Relaxed structures from a DFT study of these cases:
- a 2-atom W cluster on α-cristobalite SiO2(101) with 4.9 Si-CH3 per nm²
- a single W adatom on α-cristobalite SiO2(101) with 4.9 Si-CH3 per nm²
- a 3-atom W cluster on α-cristobalite SiO2(101) with 4.9 Si-CH3 per nm²
- a 4-atom W cluster on α-cristobalite SiO2(101) with 4.9 Si-CH3 per nm²
- a 5-atom W cluster on α-cristobalite SiO2(101) with 4.9 Si-CH3 per nm²
- a 6-atom W cluster on α-cristobalite SiO2(101) with 4.9 Si-CH3 per nm²

They can include metastable forms and reference structures, such as a clean host or a free molecule. Learned potentials proposed many of the starting structures, and made any amorphous part.

A slab (C8H32O56Si32W2), relaxed in rev-vdW-DF2 with the first 40 atoms held:
130
Lattice="12.8567 0 0 -2.0524 12.6918 0 0 0 27.8" pbc="T T F"
H 7.08 2.814 2
H 3.353 5.987 2
H -0.375 9.16 2
H 8.755 12.333 2
H 1.73 0.184 2.474
H 10.859 3.357 2.474
H 7.132 6.53 2.474
H 3.405 9.703 2.474
O 5.86 1.102 3.332
O 2.133 4.275 3.332
O 11.262 7.448 3.332
O 7.535 10.621 3.332
Si 6.589 2.542 3.355
Si 2.862 5.715 3.355
Si -0.866 8.888 3.355
Si 8.264 12.061 3.355
Si 2.254 0.294 3.843
O 9.266 0.518 3.774
Si 11.383 3.467 3.843
O 5.539 3.691 3.774
Si 7.656 6.64 3.843
O 1.812 6.864 3.774
Si 3.929 9.813 3.843
O 10.942 10.037 3.774
O 0 2.816 3.898
O 9.129 5.989 3.898
O 5.402 9.162 3.898
O 1.675 12.335 3.898
Si 5.232 0.017 4.345
O 2.383 1.84 4.29
Si 1.505 3.19 4.345
O 11.512 5.013 4.29
Si 10.634 6.363 4.345
O 7.785 8.186 4.29
Si 6.907 9.536 4.345
O 4.058 11.359 4.29
O 7.806 2.577 4.414
O 4.078 5.75 4.414
O 0.351 8.923 4.414
O 9.48 12.096 4.414
Si 9.105 1.716 4.859
O 10.414 2.676 4.891
Si 5.375 4.89 4.861
O 6.689 5.846 4.891
Si 1.65 8.062 4.858
O 2.962 9.02 4.892
Si 10.778 11.235 4.867
O -0.764 12.188 4.893
O 1.547 3.85 5.839
O 5.274 0.628 5.858
O 10.708 6.96 5.855
O 6.943 10.159 5.854
O 8.888 1.095 6.34
O 5.143 4.29 6.348
O 1.418 7.456 6.344
O 10.554 10.654 6.374
O 0.258 2.102 7.29
Si 0.992 3.553 7.336
Si 4.726 0.375 7.366
O 9.324 5.339 7.445
Si 10.138 6.736 7.353
O 5.642 8.468 7.403
Si 6.391 9.906 7.36
O 1.909 11.633 7.408
O 9.133 7.975 7.667
Si 9.546 1.28 7.816
O 3.68 1.551 7.767
O 7.262 3.728 7.848
Si 5.802 4.441 7.826
O -0.07 4.699 7.798
O 3.547 6.904 7.844
Si 2.083 7.606 7.818
Si -1.641 10.826 7.849
O 5.36 11.084 7.783
O 11.011 0.58 7.872
O -0.194 10.098 7.908
O 9.731 2.851 8.202
O 5.993 6.001 8.263
O 2.256 9.166 8.254
O -1.472 12.375 8.306
Si 12.502 1.036 8.371
O 2.192 3.591 8.439
Si 8.747 4.144 8.397
Si 5.031 7.322 8.395
Si 1.317 10.496 8.416
O 5.925 0.422 8.47
O 11.33 6.777 8.464
O 7.604 9.949 8.455
O 8.556 0.574 8.889
Si 3.513 2.731 8.89
O 4.82 3.714 8.895
Si -0.207 5.902 8.903
O 1.11 6.867 8.884
Si 8.912 9.068 8.853
O 10.23 10.075 8.949
Si 5.209 12.27 8.906
C 12.481 1.775 10.069
H 11.534 2.314 10.225
H 0.452 2.477 10.231
C 8.649 4.581 10.197
C 4.922 7.874 10.162
C 1.258 11.025 10.191
H 4.086 8.58 10.276
H 7.787 5.236 10.389
H 0.426 11.727 10.356
H 7.901 7.508 10.451
C 8.754 8.203 10.485
H 5.834 8.373 10.517
H 2.183 11.516 10.522
C 3.324 2.076 10.609
H 9.55 5.083 10.571
C 5.08 11.624 10.634
H 2.497 1.359 10.699
C -0.383 5.32 10.65
H 9.656 7.602 10.68
H 4.313 10.846 10.744
H 12.562 0.964 10.823
H 8.505 3.657 10.779
H 11.667 4.589 10.782
H 4.725 7.009 10.812
H 1.09 10.146 10.834
H 4.252 1.572 10.918
H 6.052 11.198 10.932
H 0.556 4.855 10.986
H 3.139 2.901 11.315
H -0.582 6.181 11.307
H 4.846 12.442 11.332
H 8.576 8.879 11.351
W 10.315 10.568 11.425
W 9.208 12.055 12.282

A slab (C8H32O56Si32W2), relaxed in PBEsol with the first 40 atoms held:
130
Lattice="12.8567 0 0 -2.0524 12.6918 0 0 0 27.8" pbc="T T F"
H 7.08 2.814 2
H 3.353 5.987 2
H -0.375 9.16 2
H 8.755 12.333 2
H 1.73 0.184 2.474
H 10.859 3.357 2.474
H 7.132 6.53 2.474
H 3.405 9.703 2.474
O 5.86 1.102 3.332
O 2.133 4.275 3.332
O 11.262 7.448 3.332
O 7.535 10.621 3.332
Si 6.589 2.542 3.355
Si 2.862 5.715 3.355
Si -0.866 8.888 3.355
Si 8.264 12.061 3.355
Si 2.254 0.294 3.843
O 9.266 0.518 3.774
Si 11.383 3.467 3.843
O 5.539 3.691 3.774
Si 7.656 6.64 3.843
O 1.812 6.864 3.774
Si 3.929 9.813 3.843
O 10.942 10.037 3.774
O 0 2.816 3.898
O 9.129 5.989 3.898
O 5.402 9.162 3.898
O 1.675 12.335 3.898
Si 5.232 0.017 4.345
O 2.383 1.84 4.29
Si 1.505 3.19 4.345
O 11.512 5.013 4.29
Si 10.634 6.363 4.345
O 7.785 8.186 4.29
Si 6.907 9.536 4.345
O 4.058 11.359 4.29
O 7.806 2.577 4.414
O 4.078 5.75 4.414
O 0.351 8.923 4.414
O 9.48 12.096 4.414
Si 9.106 1.719 4.856
O 10.414 2.674 4.881
Si 5.379 4.892 4.856
O 6.687 5.849 4.881
Si 1.652 8.064 4.853
O 2.959 9.022 4.883
Si 10.777 11.238 4.852
O -0.766 12.187 4.886
O 1.553 3.813 5.848
O 5.276 0.629 5.853
O 10.694 6.967 5.851
O 6.946 10.149 5.851
O 8.898 1.124 6.346
O 1.44 7.472 6.344
O 5.172 4.307 6.351
O 10.542 10.651 6.352
Si 4.774 0.375 7.372
O 0.285 2.103 7.371
Si 1.032 3.539 7.359
Si 10.187 6.734 7.372
Si 6.465 9.911 7.381
O 1.99 11.623 7.43
O 9.386 5.333 7.456
O 5.743 8.469 7.481
O 11.025 0.597 7.848
Si 9.562 1.297 7.818
O 3.716 1.524 7.798
O 7.298 3.763 7.849
Si 5.83 4.45 7.828
O -0.015 4.695 7.801
O 3.597 6.952 7.809
Si 2.118 7.607 7.811
O 9.192 7.957 7.755
O -0.147 10.124 7.78
Si -1.608 10.821 7.794
O 5.423 11.073 7.812
O 9.737 2.856 8.238
O 5.998 5.998 8.293
O 2.261 9.159 8.277
O -1.464 12.363 8.274
O 5.995 0.436 8.44
Si 12.501 1.018 8.401
O 2.249 3.582 8.436
Si 8.777 4.166 8.415
O 11.412 6.78 8.435
Si 5.063 7.33 8.425
O 7.723 10.007 8.412
Si 1.333 10.489 8.383
O 8.603 0.566 8.897
Si 3.557 2.721 8.9
O 4.866 3.692 8.885
Si -0.15 5.894 8.903
O 1.178 6.839 8.879
Si 8.972 9.085 8.904
O 10.328 10.064 8.95
Si 5.254 12.273 8.908
C 12.439 1.592 10.149
C 8.683 4.659 10.191
C 4.907 7.853 10.188
C 1.183 11.002 10.16
H 11.551 2.225 10.303
H 7.858 5.372 10.34
H 4.12 8.618 10.277
H 0.547 11.921 10.29
H 0.472 2.175 10.427
H 9.609 5.133 10.548
C 3.372 2.097 10.624
C -0.346 5.298 10.634
H 7.888 7.66 10.575
H 5.839 8.276 10.592
C 8.72 8.381 10.578
H 2.142 11.261 10.638
C 5.064 11.65 10.632
H 11.684 4.582 10.742
H 4.281 10.882 10.716
H 12.379 0.718 10.828
H 2.517 1.414 10.751
H 8.484 3.774 10.816
H 4.617 6.995 10.814
H 0.786 10.149 10.806
W -1.26 10.722 10.838
H 4.285 1.559 10.923
H 9.634 7.864 10.908
H 0.579 4.799 10.963
H 6.012 11.205 10.972
H 3.238 2.938 11.323
H -0.528 6.152 11.306
H 8.528 9.181 11.312
H 4.817 12.475 11.319
W 10.996 10.78 12.788

A slab (C8H32O56Si32W2), relaxed in rev-vdW-DF2 with the first 40 atoms held:
130
Lattice="12.8567 0 0 -2.0524 12.6918 0 0 0 27.8" pbc="T T F"
H 7.08 2.814 2
H 3.353 5.987 2
H -0.375 9.16 2
H 8.755 12.333 2
H 1.73 0.184 2.474
H 10.859 3.357 2.474
H 7.132 6.53 2.474
H 3.405 9.703 2.474
O 5.86 1.102 3.332
O 2.133 4.275 3.332
O 11.262 7.448 3.332
O 7.535 10.621 3.332
Si 6.589 2.542 3.355
Si 2.862 5.715 3.355
Si -0.866 8.888 3.355
Si 8.264 12.061 3.355
Si 2.254 0.294 3.843
O 9.266 0.518 3.774
Si 11.383 3.467 3.843
O 5.539 3.691 3.774
Si 7.656 6.64 3.843
O 1.812 6.864 3.774
Si 3.929 9.813 3.843
O 10.942 10.037 3.774
O 0 2.816 3.898
O 9.129 5.989 3.898
O 5.402 9.162 3.898
O 1.675 12.335 3.898
Si 5.232 0.017 4.345
O 2.383 1.84 4.29
Si 1.505 3.19 4.345
O 11.512 5.013 4.29
Si 10.634 6.363 4.345
O 7.785 8.186 4.29
Si 6.907 9.536 4.345
O 4.058 11.359 4.29
O 7.806 2.577 4.414
O 4.078 5.75 4.414
O 0.351 8.923 4.414
O 9.48 12.096 4.414
Si 9.104 1.716 4.86
O 10.416 2.673 4.891
Si 5.376 4.889 4.862
O 6.688 5.848 4.891
Si 1.65 8.061 4.858
O 2.96 9.021 4.892
Si 10.776 11.235 4.861
O -0.765 12.188 4.895
O 1.548 3.822 5.85
O 5.286 0.649 5.85
O 10.701 6.975 5.852
O 6.946 10.161 5.851
O 8.884 1.098 6.341
O 1.423 7.45 6.342
O 5.157 4.287 6.351
O 10.543 10.637 6.361
Si 4.751 0.377 7.359
O 0.272 2.103 7.37
Si 1.014 3.548 7.36
O 9.374 5.333 7.448
Si 10.169 6.743 7.366
Si 6.441 9.916 7.373
O 1.956 11.623 7.365
O 5.724 8.465 7.46
O 9.158 7.964 7.725
O 11.018 0.559 7.84
Si 9.558 1.275 7.81
O 3.687 1.525 7.789
O 7.297 3.732 7.832
Si 5.831 4.431 7.824
O -0.039 4.705 7.803
O 3.591 6.915 7.795
Si 2.116 7.592 7.804
O -0.155 10.095 7.825
Si -1.617 10.801 7.814
O 5.388 11.075 7.798
O 9.756 2.842 8.204
O 2.287 9.156 8.236
O 6.014 5.986 8.276
O -1.458 12.351 8.283
Si 12.495 1.001 8.394
O 2.229 3.592 8.447
Si 8.78 4.144 8.396
Si 5.06 7.311 8.405
O 7.688 10.014 8.425
Si 1.35 10.485 8.355
O 5.947 0.417 8.465
O 11.383 6.795 8.452
O 8.577 0.572 8.894
Si 3.54 2.722 8.901
O 4.862 3.684 8.892
Si -0.17 5.908 8.909
O 1.164 6.855 8.888
Si 8.941 9.08 8.895
Si 5.23 12.268 8.911
O 10.302 10.05 8.959
C 12.393 1.597 10.14
C 1.272 11.035 10.129
H 11.534 2.277 10.243
C 8.674 4.598 10.189
C 4.883 7.83 10.176
H 4.067 8.563 10.267
H 0.584 11.901 10.254
H 7.816 5.262 10.367
H 0.439 2.136 10.458
H 7.875 7.544 10.459
C 8.659 8.31 10.544
H 2.241 11.368 10.533
C 3.36 2.087 10.628
H 9.575 5.106 10.557
C -0.351 5.309 10.648
H 5.795 8.284 10.588
C 5.089 11.626 10.639
H 4.339 10.83 10.739
H 12.25 0.743 10.824
H 2.515 1.395 10.751
H 8.524 3.687 10.788
H 11.691 4.583 10.766
H 4.622 6.957 10.795
H 0.949 10.191 10.793
H 4.279 1.561 10.928
H 9.579 7.827 10.905
H 0.583 4.826 10.972
W -1.32 10.635 10.992
H 6.062 11.216 10.951
H 3.213 2.925 11.326
H -0.541 6.161 11.318
H 8.367 9.058 11.294
H 4.83 12.437 11.336
W 10.879 10.733 12.929

A slab (C8H32O56Si32W3), relaxed in r2SCAN+rVV10 with the first 40 atoms held:
131
Lattice="12.8567 0 0 -2.0524 12.6918 0 0 0 27.8" pbc="T T F"
H 7.08 2.814 2
H 3.353 5.987 2
H -0.375 9.16 2
H 8.755 12.333 2
H 1.73 0.184 2.474
H 10.859 3.357 2.474
H 7.132 6.53 2.474
H 3.405 9.703 2.474
O 5.86 1.102 3.332
O 2.133 4.275 3.332
O 11.262 7.448 3.332
O 7.535 10.621 3.332
Si 6.589 2.542 3.355
Si 2.862 5.715 3.355
Si -0.866 8.888 3.355
Si 8.264 12.061 3.355
Si 2.254 0.294 3.843
O 9.266 0.518 3.774
Si 11.383 3.467 3.843
O 5.539 3.691 3.774
Si 7.656 6.64 3.843
O 1.812 6.864 3.774
Si 3.929 9.813 3.843
O 10.942 10.037 3.774
O 0 2.816 3.898
O 9.129 5.989 3.898
O 5.402 9.162 3.898
O 1.675 12.335 3.898
Si 5.232 0.017 4.345
O 2.383 1.84 4.29
Si 1.505 3.19 4.345
O 11.512 5.013 4.29
Si 10.634 6.363 4.345
O 7.785 8.186 4.29
Si 6.907 9.536 4.345
O 4.058 11.359 4.29
O 7.806 2.577 4.414
O 4.078 5.75 4.414
O 0.351 8.923 4.414
O 9.48 12.096 4.414
Si 9.103 1.72 4.842
Si 5.375 4.892 4.842
Si 1.648 8.065 4.841
Si 10.779 11.239 4.844
O 10.408 2.673 4.866
O 6.68 5.846 4.866
O 2.953 9.018 4.866
O -0.773 12.192 4.866
O 5.285 0.655 5.833
O 1.535 3.8 5.844
O 10.678 6.977 5.842
O 6.939 10.149 5.843
O 8.894 1.116 6.321
O 5.163 4.291 6.321
O 1.433 7.467 6.32
O 10.577 10.646 6.33
Si 4.736 0.359 7.319
Si 1.002 3.534 7.345
Si 10.142 6.692 7.336
Si 6.394 9.867 7.335
O 1.942 11.613 7.273
O 0.245 2.108 7.378
O 9.39 5.265 7.353
O 5.653 8.436 7.36
O 10.997 0.578 7.842
Si 9.536 1.262 7.795
O 3.687 1.497 7.773
O 7.275 3.756 7.824
Si 5.809 4.431 7.794
O -0.022 4.704 7.775
O 3.54 6.925 7.827
Si 2.078 7.608 7.793
O 9.092 7.852 7.75
Si -1.644 10.798 7.807
O 5.361 11.028 7.767
O -0.177 10.122 7.855
O 9.688 2.813 8.23
O 5.955 5.981 8.236
O 2.245 9.168 8.211
Si 8.765 4.145 8.349
Si 1.337 10.506 8.286
O -1.495 12.344 8.25
O 5.93 0.366 8.413
Si 12.482 0.985 8.375
O 2.224 3.559 8.409
O 11.342 6.736 8.418
Si 5.028 7.313 8.353
O 7.611 9.903 8.406
O 8.55 0.512 8.83
O 4.842 3.663 8.833
O 1.103 6.875 8.841
Si 8.928 9.055 8.822
O 10.229 10.023 8.831
Si 3.532 2.705 8.854
Si -0.192 5.897 8.873
Si 5.205 12.226 8.856
C 1.346 11.181 10.015
C 12.409 1.555 10.126
C 8.689 4.726 10.098
C 4.95 7.89 10.103
H 0.476 11.854 10.075
H 7.834 5.394 10.226
H 4.11 8.576 10.231
H 11.513 2.158 10.285
H 2.253 11.733 10.263
H 0.413 2.165 10.405
H 9.586 5.264 10.406
H 5.855 8.411 10.42
C 8.754 8.415 10.548
C 3.35 2.08 10.578
C -0.365 5.271 10.59
C 5.045 11.601 10.58
H 2.508 1.394 10.685
H 11.714 4.513 10.687
H 7.992 7.641 10.65
H 1.261 10.293 10.694
H 4.273 10.839 10.686
H 12.369 0.699 10.805
H 8.553 3.88 10.775
H 4.789 7.044 10.775
H 4.261 1.561 10.884
H 0.578 4.829 10.92
H 9.702 7.95 10.871
H 5.993 11.16 10.897
H 8.482 9.224 11.24
H 3.193 2.911 11.27
H -0.599 6.102 11.264
H 4.817 12.418 11.268
W 10.995 9.713 12.102
W -0.011 11.027 12.261
W -0.072 8.947 13.229

A slab (C8H32O56Si32W3), relaxed in r2SCAN+rVV10 with the first 40 atoms held:
131
Lattice="12.8567 0 0 -2.0524 12.6918 0 0 0 27.8" pbc="T T F"
H 7.08 2.814 2
H 3.353 5.987 2
H -0.375 9.16 2
H 8.755 12.333 2
H 1.73 0.184 2.474
H 10.859 3.357 2.474
H 7.132 6.53 2.474
H 3.405 9.703 2.474
O 5.86 1.102 3.332
O 2.133 4.275 3.332
O 11.262 7.448 3.332
O 7.535 10.621 3.332
Si 6.589 2.542 3.355
Si 2.862 5.715 3.355
Si -0.866 8.888 3.355
Si 8.264 12.061 3.355
Si 2.254 0.294 3.843
O 9.266 0.518 3.774
Si 11.383 3.467 3.843
O 5.539 3.691 3.774
Si 7.656 6.64 3.843
O 1.812 6.864 3.774
Si 3.929 9.813 3.843
O 10.942 10.037 3.774
O 0 2.816 3.898
O 9.129 5.989 3.898
O 5.402 9.162 3.898
O 1.675 12.335 3.898
Si 5.232 0.017 4.345
O 2.383 1.84 4.29
Si 1.505 3.19 4.345
O 11.512 5.013 4.29
Si 10.634 6.363 4.345
O 7.785 8.186 4.29
Si 6.907 9.536 4.345
O 4.058 11.359 4.29
O 7.806 2.577 4.414
O 4.078 5.75 4.414
O 0.351 8.923 4.414
O 9.48 12.096 4.414
Si 9.102 1.72 4.842
Si 5.376 4.894 4.844
Si 1.649 8.066 4.839
Si 10.773 11.238 4.843
O 10.408 2.671 4.864
O 6.68 5.848 4.864
O 2.953 9.02 4.865
O -0.773 12.184 4.869
O 5.288 0.653 5.833
O 1.556 3.817 5.835
O 10.701 6.974 5.837
O 6.939 10.158 5.835
O 8.892 1.119 6.322
O 5.173 4.308 6.331
O 1.433 7.476 6.321
O 10.55 10.645 6.34
Si 4.77 0.376 7.334
O 0.289 2.106 7.338
Si 1.031 3.541 7.335
O 1.989 11.624 7.326
O 9.396 5.349 7.431
Si 10.198 6.743 7.351
Si 6.489 9.93 7.365
O 5.797 8.482 7.505
O 3.612 6.995 7.736
O 9.21 7.965 7.725
O 11.015 0.612 7.807
Si 9.554 1.302 7.783
O 3.715 1.51 7.778
O 7.301 3.788 7.814
Si 5.829 4.45 7.801
O -0.005 4.697 7.771
Si 2.123 7.614 7.772
O -0.152 10.154 7.808
Si -1.619 10.822 7.78
O 5.441 11.076 7.796
O 9.725 2.861 8.175
O 2.249 9.169 8.219
O -1.498 12.36 8.243
Si 12.492 1.02 8.35
O 5.975 5.996 8.26
O 7.78 10.058 8.338
Si 1.357 10.513 8.311
O 5.978 0.405 8.409
O 2.252 3.57 8.397
Si 8.783 4.174 8.365
O 11.43 6.778 8.398
Si 5.064 7.336 8.388
O 4.867 3.675 8.837
O 1.199 6.829 8.829
O 8.585 0.582 8.853
Si 3.557 2.717 8.861
Si -0.135 5.899 8.864
Si 8.979 9.097 8.857
O 10.366 10.025 8.941
Si 5.253 12.278 8.875
C 12.405 1.628 10.08
C 8.698 4.655 10.142
C 4.835 7.833 10.149
C 1.248 11.111 10.056
H 11.578 2.335 10.173
H 4.026 8.563 10.22
H 0.456 11.872 10.155
H 7.863 5.338 10.308
H 0.46 2.133 10.4
H 7.769 7.652 10.354
H 2.148 11.594 10.439
H 9.605 5.15 10.491
C 8.592 8.358 10.484
C 3.372 2.098 10.583
C -0.319 5.28 10.581
H 5.724 8.275 10.599
C 5.076 11.643 10.592
H 2.548 1.393 10.703
H 11.719 4.57 10.69
H 4.546 6.965 10.746
H 4.303 10.878 10.675
H 12.227 0.792 10.765
H 8.533 3.77 10.761
H 1.069 10.258 10.755
H 4.291 1.598 10.896
H 0.603 4.787 10.9
H 9.455 7.82 10.884
H 6.021 11.199 10.917
W -1.182 10.259 10.973
H -0.5 6.129 11.249
H 8.313 9.111 11.222
H 3.2 2.931 11.269
H 4.836 12.451 11.286
W -1.085 8.922 12.765
W 10.855 11.088 12.876

A slab (C8H32O56Si32W3), relaxed in r2SCAN+rVV10 with the first 40 atoms held:
131
Lattice="12.8567 0 0 -2.0524 12.6918 0 0 0 27.8" pbc="T T F"
H 7.08 2.814 2
H 3.353 5.987 2
H -0.375 9.16 2
H 8.755 12.333 2
H 1.73 0.184 2.474
H 10.859 3.357 2.474
H 7.132 6.53 2.474
H 3.405 9.703 2.474
O 5.86 1.102 3.332
O 2.133 4.275 3.332
O 11.262 7.448 3.332
O 7.535 10.621 3.332
Si 6.589 2.542 3.355
Si 2.862 5.715 3.355
Si -0.866 8.888 3.355
Si 8.264 12.061 3.355
Si 2.254 0.294 3.843
O 9.266 0.518 3.774
Si 11.383 3.467 3.843
O 5.539 3.691 3.774
Si 7.656 6.64 3.843
O 1.812 6.864 3.774
Si 3.929 9.813 3.843
O 10.942 10.037 3.774
O 0 2.816 3.898
O 9.129 5.989 3.898
O 5.402 9.162 3.898
O 1.675 12.335 3.898
Si 5.232 0.017 4.345
O 2.383 1.84 4.29
Si 1.505 3.19 4.345
O 11.512 5.013 4.29
Si 10.634 6.363 4.345
O 7.785 8.186 4.29
Si 6.907 9.536 4.345
O 4.058 11.359 4.29
O 7.806 2.577 4.414
O 4.078 5.75 4.414
O 0.351 8.923 4.414
O 9.48 12.096 4.414
Si 9.104 1.72 4.842
Si 5.375 4.892 4.842
Si 1.648 8.065 4.841
Si 10.778 11.24 4.843
O 10.408 2.673 4.865
O 6.68 5.846 4.865
O 2.953 9.019 4.865
O -0.773 12.191 4.865
O 5.286 0.655 5.833
O 1.535 3.799 5.845
O 10.676 6.977 5.842
O 6.939 10.149 5.843
O 8.897 1.115 6.321
O 5.163 4.292 6.322
O 1.432 7.465 6.319
O 10.577 10.646 6.329
Si 4.738 0.356 7.319
Si 1.004 3.533 7.347
Si 10.145 6.692 7.338
Si 6.398 9.867 7.335
O 1.94 11.612 7.273
O 0.248 2.107 7.38
O 9.395 5.265 7.358
O 5.659 8.434 7.362
O 10.999 0.578 7.842
Si 9.537 1.262 7.795
O 3.689 1.496 7.771
O 7.278 3.756 7.821
Si 5.812 4.43 7.793
O -0.018 4.703 7.779
O 3.543 6.924 7.82
Si 2.081 7.607 7.789
O 9.096 7.851 7.756
Si -1.644 10.798 7.806
O 5.363 11.024 7.77
O -0.177 10.119 7.851
O 9.691 2.812 8.23
O 5.956 5.98 8.238
O 2.247 9.167 8.204
O -1.492 12.344 8.25
Si 8.767 4.144 8.349
Si 1.336 10.503 8.283
O 5.93 0.362 8.414
Si 12.483 0.984 8.376
O 2.229 3.558 8.407
O 11.349 6.738 8.416
Si 5.03 7.312 8.352
O 7.616 9.905 8.404
O 8.552 0.511 8.829
O 4.846 3.661 8.832
O 1.109 6.876 8.841
Si 8.932 9.057 8.824
O 10.232 10.024 8.832
Si 3.537 2.704 8.852
Si -0.188 5.899 8.874
Si 5.208 12.225 8.856
C 1.34 11.165 10.016
C 12.41 1.553 10.127
C 8.69 4.723 10.099
C 4.944 7.89 10.102
H 0.478 11.847 10.076
H 7.84 5.398 10.224
H 4.109 8.583 10.222
H 11.519 2.165 10.283
H 2.251 11.701 10.28
H 0.419 2.155 10.409
H 9.59 5.253 10.412
H 5.851 8.403 10.426
C 3.354 2.078 10.575
C -0.362 5.281 10.594
H 7.989 7.647 10.648
C 8.748 8.425 10.552
C 5.052 11.601 10.581
H 2.513 1.39 10.682
H 11.716 4.524 10.694
H 1.236 10.269 10.683
H 4.277 10.843 10.694
H 12.361 0.698 10.807
H 8.543 3.877 10.774
H 4.772 7.045 10.772
H 4.265 1.558 10.881
H 0.58 4.839 10.927
H 9.693 7.97 10.893
H 5.999 11.155 10.893
H 8.46 9.236 11.235
H 3.196 2.906 11.27
H -0.596 6.115 11.264
H 4.834 12.42 11.27
W 10.968 9.741 12.151
W -0.006 11.016 12.259
W -0.103 8.962 13.272

A slab (C8H32O56Si32W3), relaxed in r2SCAN+rVV10 with the first 40 atoms held:
131
Lattice="12.8567 0 0 -2.0524 12.6918 0 0 0 27.8" pbc="T T F"
H 7.08 2.814 2
H 3.353 5.987 2
H -0.375 9.16 2
H 8.755 12.333 2
H 1.73 0.184 2.474
H 10.859 3.357 2.474
H 7.132 6.53 2.474
H 3.405 9.703 2.474
O 5.86 1.102 3.332
O 2.133 4.275 3.332
O 11.262 7.448 3.332
O 7.535 10.621 3.332
Si 6.589 2.542 3.355
Si 2.862 5.715 3.355
Si -0.866 8.888 3.355
Si 8.264 12.061 3.355
Si 2.254 0.294 3.843
O 9.266 0.518 3.774
Si 11.383 3.467 3.843
O 5.539 3.691 3.774
Si 7.656 6.64 3.843
O 1.812 6.864 3.774
Si 3.929 9.813 3.843
O 10.942 10.037 3.774
O 0 2.816 3.898
O 9.129 5.989 3.898
O 5.402 9.162 3.898
O 1.675 12.335 3.898
Si 5.232 0.017 4.345
O 2.383 1.84 4.29
Si 1.505 3.19 4.345
O 11.512 5.013 4.29
Si 10.634 6.363 4.345
O 7.785 8.186 4.29
Si 6.907 9.536 4.345
O 4.058 11.359 4.29
O 7.806 2.577 4.414
O 4.078 5.75 4.414
O 0.351 8.923 4.414
O 9.48 12.096 4.414
Si 9.103 1.721 4.84
Si 5.375 4.894 4.843
Si 1.649 8.064 4.842
Si 10.777 11.24 4.841
O 10.409 2.672 4.864
O 6.681 5.845 4.864
O 2.953 9.018 4.864
O -0.775 12.191 4.869
O 5.264 0.63 5.841
O 1.554 3.837 5.829
O 10.691 6.955 5.844
O 6.954 10.156 5.839
O 8.895 1.125 6.32
O 5.16 4.305 6.326
O 1.43 7.463 6.32
O 10.573 10.659 6.341
Si 4.709 0.391 7.338
O 0.232 2.169 7.313
Si 1.008 3.592 7.324
Si 6.401 9.927 7.339
Si 10.161 6.795 7.356
O 5.639 8.508 7.388
O 1.867 11.674 7.377
O 9.307 5.434 7.499
O 3.697 1.584 7.732
O 9.248 8.091 7.668
O 5.396 11.126 7.727
Si 9.514 1.342 7.794
O 7.263 3.801 7.839
Si 5.799 4.479 7.799
O -0.02 4.756 7.757
O 3.55 6.965 7.819
Si 2.087 7.642 7.784
Si -1.64 10.849 7.799
O 10.984 0.659 7.861
O -0.208 10.142 7.914
O 9.697 2.908 8.156
O 5.965 6.036 8.212
O 2.233 9.204 8.174
O -1.505 12.414 8.226
Si 12.477 1.074 8.326
O 5.916 0.419 8.416
O 2.203 3.595 8.412
Si 8.738 4.205 8.394
O 11.378 6.808 8.418
Si 5.031 7.36 8.362
O 7.604 9.958 8.425
Si 1.316 10.528 8.387
O 8.524 0.624 8.841
O 4.817 3.743 8.846
Si 5.204 12.296 8.844
Si 3.529 2.753 8.852
Si -0.176 5.943 8.865
O 1.13 6.905 8.852
Si 8.924 9.133 8.868
O 10.171 10.247 8.929
C 12.525 1.679 10.079
C 4.953 7.903 10.121
C 1.342 11.055 10.145
H 0.472 2.422 10.152
C 8.658 4.595 10.194
H 11.587 2.161 10.348
H 4.123 8.599 10.257
H 7.771 5.19 10.419
H 8.035 7.457 10.376
H 2.232 11.637 10.389
H 0.462 11.658 10.396
C 8.775 8.255 10.465
H 5.864 8.401 10.455
C 5.057 11.605 10.54
H 2.548 1.341 10.636
C 3.344 2.082 10.553
H 9.527 5.148 10.551
C -0.369 5.305 10.577
H 4.265 10.863 10.629
H 11.699 4.557 10.658
H 9.737 7.804 10.722
W 10.195 11.837 10.658
H 8.587 3.666 10.766
H 4.776 7.045 10.774
H 1.307 10.184 10.804
H 6.007 11.118 10.799
H 4.275 1.601 10.861
H 0.563 4.85 10.918
H -0.006 1.029 10.973
H 3.137 2.884 11.266
H -0.605 6.124 11.26
H 8.497 8.928 11.28
H 4.876 12.394 11.274
W 8.411 11.774 12.172
W 10.545 11.322 12.798
